Relaxed structures: Sr3InCrO6

In Sr3InCrO6, one In atom in 4 was replaced by Si, Cd or Tl. All runs used one cell of 44 atoms, in which the atoms and the lattice relaxed.

Sr3InCrO6 (R-3c), spin-polarized, not the ground state, relaxed in r2SCAN:
{"group": "R-3c", "cell": {"a": 9.688, "c": 11.166}, "sites": [["Cr", "6b", 0, 0, 0], ["In", "6a", 0, 0, 0.25], ["O", "36f", 0.0207, 0.1728, 0.3888], ["Sr", "18e", 0, 0.3662, 0.25]]}

Sr3InCrO6 (R-3c), spin-polarized, not the ground state, relaxed in PBEsol:
{"group": "R-3c", "cell": {"a": 9.599, "c": 11.154}, "sites": [["Cr", "6b", 0, 0, 0], ["In", "6a", 0, 0, 0.25], ["O", "36f", 0.0203, 0.1733, 0.3898], ["Sr", "18e", 0, 0.3661, 0.25]]}

Sr3InCrO6 (R-3c), spin-polarized, not the ground state, relaxed in r2SCAN+rVV10:
{"group": "R-3c", "cell": {"a": 9.645, "c": 11.135}, "sites": [["Cr", "6b", 0, 0, 0], ["In", "6a", 0, 0, 0.25], ["O", "36f", 0.0209, 0.1734, 0.3888], ["Sr", "18e", 0, 0.3667, 0.25]]}

Si substituting for In in Sr3InCrO6 (R-3c), 1 in 4, spin-polarized, not the ground state, relaxed in r2SCAN:
{"group": "R32", "cell": {"a": 9.709, "c": 22.119}, "sites": [["Cr", "6c", 0, 0, 0.1181], ["Cr", "6c", 0, 0, 0.3731], ["In", "3b", 0, 0, 0.5], ["In", "6c", 0, 0, 0.2464], ["O", "18f", 0.0122, 0.8391, 0.4292], ["O", "18f", 0.0155, 0.1692, 0.6816], ["O", "18f", 0.0261, 0.1759, 0.1743], ["O", "18f", 0.0414, 0.8794, 0.9449], ["Si", "3a", 0, 0, 0], ["Sr", "9d", 0, 0.6379, 0], ["Sr", "9e", 0, 0.633, 0.5], ["Sr", "18f", 0.0059, 0.3661, 0.2513]]}

Si substituting for In in Sr3InCrO6 (R-3c), 1 in 4, spin-polarized, not the ground state, relaxed in PBEsol:
{"group": "R32", "cell": {"a": 9.6, "c": 22.15}, "sites": [["Cr", "6c", 0, 0, 0.1183], ["Cr", "6c", 0, 0, 0.3735], ["In", "3b", 0, 0, 0.5], ["In", "6c", 0, 0, 0.2466], ["O", "18f", 0.013, 0.8394, 0.4291], ["O", "18f", 0.0164, 0.1702, 0.6807], ["O", "18f", 0.024, 0.1752, 0.174], ["O", "18f", 0.0363, 0.8745, 0.9443], ["Si", "3a", 0, 0, 0], ["Sr", "9d", 0, 0.6362, 0], ["Sr", "9e", 0, 0.6335, 0.5], ["Sr", "18f", 0.0042, 0.3655, 0.2514]]}

Cd substituting for In in Sr3InCrO6 (R-3c), 1 in 4, spin-polarized, not the ground state, relaxed in r2SCAN:
{"group": "R32", "cell": {"a": 9.675, "c": 22.409}, "sites": [["Cd", "3a", 0, 0, 0], ["Cr", "6c", 0, 0, 0.125], ["Cr", "6c", 0, 0, 0.3752], ["In", "3b", 0, 0, 0.5], ["In", "6c", 0, 0, 0.2503], ["O", "18f", 0.0198, 0.1716, 0.1811], ["O", "18f", 0.0201, 0.8447, 0.9258], ["O", "18f", 0.0213, 0.1728, 0.6801], ["O", "18f", 0.0221, 0.8498, 0.4302], ["Sr", "9d", 0, 0.6374, 0], ["Sr", "9e", 0, 0.6352, 0.5], ["Sr", "18f", 0.0026, 0.3674, 0.75]]}

Cd substituting for In in Sr3InCrO6 (R-3c), 1 in 4, spin-polarized, not the ground state, relaxed in PBEsol:
{"group": "R32", "cell": {"a": 9.586, "c": 22.369}, "sites": [["Cd", "3a", 0, 0, 0], ["Cr", "6c", 0, 0, 0.125], ["Cr", "6c", 0, 0, 0.3752], ["In", "3b", 0, 0, 0.5], ["In", "6c", 0, 0, 0.2501], ["O", "18f", 0.0197, 0.1726, 0.1806], ["O", "18f", 0.0201, 0.8438, 0.9257], ["O", "18f", 0.0205, 0.1729, 0.6795], ["O", "18f", 0.0213, 0.8489, 0.4296], ["Sr", "9d", 0, 0.6381, 0], ["Sr", "9e", 0, 0.6353, 0.5], ["Sr", "18f", 0.003, 0.3675, 0.7499]]}

Tl substituting for In in Sr3InCrO6 (R-3c), 1 in 4, spin-polarized, not the ground state, relaxed in r2SCAN:
{"group": "R32", "cell": {"a": 9.688, "c": 22.481}, "sites": [["Cr", "6c", 0, 0, 0.1268], ["Cr", "6c", 0, 0, 0.3754], ["In", "3b", 0, 0, 0.5], ["In", "6c", 0, 0, 0.2509], ["O", "18f", 0.0196, 0.8442, 0.9274], ["O", "18f", 0.02, 0.1723, 0.1817], ["O", "18f", 0.0213, 0.1734, 0.6801], ["O", "18f", 0.0216, 0.8489, 0.4306], ["Sr", "9d", 0, 0.6333, 0], ["Sr", "9e", 0, 0.6349, 0.5], ["Sr", "18f", 0.0003, 0.3661, 0.7503], ["Tl", "3a", 0, 0, 0]]}

Tl substituting for In in Sr3InCrO6 (R-3c), 1 in 4, spin-polarized, not the ground state, relaxed in PBEsol:
{"group": "R32", "cell": {"a": 9.594, "c": 22.475}, "sites": [["Cr", "6c", 0, 0, 0.1269], ["Cr", "6c", 0, 0, 0.3754], ["In", "3b", 0, 0, 0.5], ["In", "6c", 0, 0, 0.2509], ["O", "18f", 0.0193, 0.8437, 0.9266], ["O", "18f", 0.0197, 0.1729, 0.1813], ["O", "18f", 0.0209, 0.1739, 0.6796], ["O", "18f", 0.0211, 0.8479, 0.4301], ["Sr", "9d", 0, 0.6339, 0], ["Sr", "9e", 0, 0.6351, 0.5], ["Sr", "18f", 0.0003, 0.3659, 0.7503], ["Tl", "3a", 0, 0, 0]]}

Tl substituting for In in Sr3InCrO6 (R-3c), 1 in 4, spin-polarized, not the ground state, relaxed in r2SCAN+rVV10:
{"group": "R32", "cell": {"a": 9.643, "c": 22.419}, "sites": [["Cr", "6c", 0, 0, 0.1267], ["Cr", "6c", 0, 0, 0.3754], ["In", "3b", 0, 0, 0.5], ["In", "6c", 0, 0, 0.2508], ["O", "18f", 0.0199, 0.8439, 0.9274], ["O", "18f", 0.0203, 0.1729, 0.1816], ["O", "18f", 0.0215, 0.1739, 0.6801], ["O", "18f", 0.0218, 0.8485, 0.4306], ["Sr", "9d", 0, 0.633, 0], ["Sr", "9e", 0, 0.6345, 0.5], ["Sr", "18f", 0.0003, 0.3666, 0.7502], ["Tl", "3a", 0, 0, 0]]}
